Relaxed structures: Fm-3m KBr(110) on Fd-3m Ge(110)

3 cells of KBr(110) on 4 of Ge(110), with [1-1-2] along [1-10]; the film is strained by −0.2% and −0.2% in the plane and +0.3% along its normal. The learned potential PET-MAD placed the film on the substrate, for up to three pairs of terminations. DFT then relaxed up to 6 Å on each side of the interface, with the rest of the substrate held and the rest of the film rigid, and the same atoms of each slab alone.

The interface (24 Br, 88 Ge, 8 H and 24 K atoms), relaxed in r2SCAN+rVV10:
144
Lattice="8.0016 0 0 0 11.316 0 0 0 53.76" pbc="T T F"
H 0.011 1.942 6.78
H 4.012 1.942 6.78
H 2.002 5.136 6.776
H 6.002 5.136 6.776
H 0.011 7.6 6.78
H 4.012 7.6 6.78
H 2.002 10.794 6.776
H 6.002 10.794 6.776
Ge 0.004 2.852 8.022
Ge 4.005 2.852 8.022
Ge 2.004 4.229 8.021
Ge 6.005 4.229 8.021
Ge 0.004 8.509 8.022
Ge 4.005 8.509 8.022
Ge 2.004 9.887 8.021
Ge 6.005 9.887 8.021
Ge 2.004 0.001 9.993
Ge 6.005 0.001 9.993
Ge 0.004 1.418 9.993
Ge 4.005 1.418 9.993
Ge 2.004 5.659 9.993
Ge 6.005 5.659 9.993
Ge 0.004 7.076 9.993
Ge 4.005 7.076 9.993
Ge 0.002 2.829 11.995
Ge 4.003 2.829 11.995
Ge 2.003 4.246 11.995
Ge 6.004 4.246 11.995
Ge 0.002 8.487 11.995
Ge 4.003 8.487 11.995
Ge 2.003 9.904 11.995
Ge 6.004 9.904 11.995
Ge 2 0 13.996
Ge 6.001 0 13.996
Ge 0 1.414 13.996
Ge 4.001 1.414 13.996
Ge 2 5.658 13.996
Ge 6.001 5.658 13.996
Ge 0 7.073 13.996
Ge 4.001 7.073 13.996
Ge 0 2.829 15.996
Ge 4.001 2.829 15.996
Ge 2 4.244 15.996
Ge 6.001 4.244 15.996
Ge 0 8.487 15.996
Ge 4.001 8.487 15.996
Ge 2 9.902 15.996
Ge 6.001 9.902 15.996
Ge 2 0 17.997
Ge 6.001 0 17.997
Ge 0 1.414 17.997
Ge 4.001 1.414 17.997
Ge 2 5.658 17.997
Ge 6.001 5.658 17.997
Ge 0 7.073 17.997
Ge 4.001 7.073 17.997
Ge 0 2.829 19.997
Ge 4.001 2.829 19.997
Ge 2 4.244 19.997
Ge 6.001 4.244 19.997
Ge 0 8.487 19.997
Ge 4.001 8.487 19.997
Ge 2 9.902 19.997
Ge 6.001 9.902 19.997
Ge 2 0 21.998
Ge 6.001 0 21.998
Ge 0 1.414 21.998
Ge 4.001 1.414 21.998
Ge 2 5.658 21.998
Ge 6.001 5.658 21.998
Ge 0 7.073 21.998
Ge 4.001 7.073 21.998
Ge 7.994 2.835 24.017
Ge 4.002 2.866 23.978
Ge 6.017 4.286 24.029
Ge 7.996 8.449 24.021
Ge 4.002 8.472 24.005
Ge 1.981 9.873 23.967
Ge 6.009 9.884 23.986
Ge 1.999 4.275 24.05
Ge 1.998 0.078 25.918
Ge 7.916 1.385 26.024
Ge 4.021 1.465 25.955
Ge 4.071 7.029 26.035
Ge 5.916 11.229 26.01
Ge 6.066 5.576 26.137
Ge 1.993 5.684 26.127
Ge 0.019 7.158 26.117
Ge 1.849 9.566 27.498
Ge 4.176 8.875 27.665
Ge 7.828 3.01 27.909
Ge 2.14 3.921 27.911
Ge 4.114 2.472 28.172
Ge 5.815 4.407 28.314
Ge 7.848 8.474 28.275
Ge 6.064 10.295 28.326
Br 7.965 1.573 30.149
Br 2.167 4.944 30.38
K 2.297 10.505 30.677
K 7.284 6.513 30.777
Br 4.665 8.382 30.972
K 4.952 2.901 31.105
K 0.872 2.969 32.982
Br 0.775 8.593 33.025
K 6.117 10.372 32.985
Br 3.456 0.998 33.129
K 3.374 6.638 33.113
Br 6.17 4.779 33.247
Br 7.455 1.012 35.406
K 4.788 2.898 35.406
Br 2.121 4.784 35.406
K 7.455 6.67 35.406
Br 4.788 8.556 35.406
K 2.121 10.442 35.406
Br 3.455 1.012 37.726
K 0.787 2.898 37.726
Br 6.122 4.784 37.726
K 3.455 6.67 37.726
Br 0.787 8.556 37.726
K 6.122 10.442 37.726
Br 7.455 1.012 40.046
K 4.788 2.898 40.046
Br 2.121 4.784 40.046
K 7.455 6.67 40.046
Br 4.788 8.556 40.046
K 2.121 10.442 40.046
Br 3.455 1.012 42.367
K 0.787 2.898 42.367
Br 6.122 4.784 42.367
K 3.455 6.67 42.367
Br 0.787 8.556 42.367
K 6.122 10.442 42.367
Br 7.462 1.009 44.694
K 4.797 2.898 44.732
Br 2.128 4.781 44.694
K 7.464 6.67 44.732
Br 4.795 8.553 44.694
K 2.13 10.442 44.732
K 0.795 2.891 46.909
K 3.462 6.663 46.909
K 6.129 10.435 46.909
Br 3.469 1.012 46.972
Br 6.136 4.784 46.972
Br 0.801 8.556 46.972

The strained slab of Fm-3m KBr(110) alone (24 Br and 24 K atoms), relaxed in r2SCAN+rVV10:
48
Lattice="8.0016 0 0 0 11.316 0 0 0 30.24" pbc="T T F"
Br 7.462 1.027 7.045
Br 2.127 4.802 7.042
Br 4.799 8.579 7.027
K 4.799 2.922 7.103
K 7.468 6.693 7.098
K 2.133 10.472 7.1
Br 3.459 1.04 9.327
K 0.791 2.921 9.282
Br 6.13 4.814 9.324
K 3.462 6.697 9.276
Br 0.792 8.584 9.32
K 6.122 10.46 9.282
Br 7.452 1.041 11.646
K 4.785 2.927 11.646
Br 2.117 4.813 11.646
K 7.452 6.699 11.646
Br 4.785 8.585 11.646
K 2.117 10.471 11.646
Br 3.451 1.041 13.967
K 0.784 2.927 13.967
Br 6.118 4.813 13.967
K 3.451 6.699 13.967
Br 0.784 8.585 13.967
K 6.118 10.471 13.967
Br 7.452 1.041 16.287
K 4.785 2.927 16.287
Br 2.117 4.813 16.287
K 7.452 6.699 16.287
Br 4.785 8.585 16.287
K 2.117 10.471 16.287
Br 3.451 1.041 18.607
K 0.784 2.927 18.607
Br 6.118 4.813 18.607
K 3.451 6.699 18.607
Br 0.784 8.585 18.607
K 6.118 10.471 18.607
Br 7.458 1.038 20.935
Br 2.124 4.81 20.935
Br 4.791 8.582 20.935
K 4.793 2.927 20.973
K 7.46 6.699 20.973
K 2.126 10.471 20.973
Br 3.465 1.041 23.213
K 0.791 2.92 23.15
Br 6.132 4.813 23.213
K 3.458 6.692 23.15
Br 0.798 8.585 23.213
K 6.126 10.464 23.15
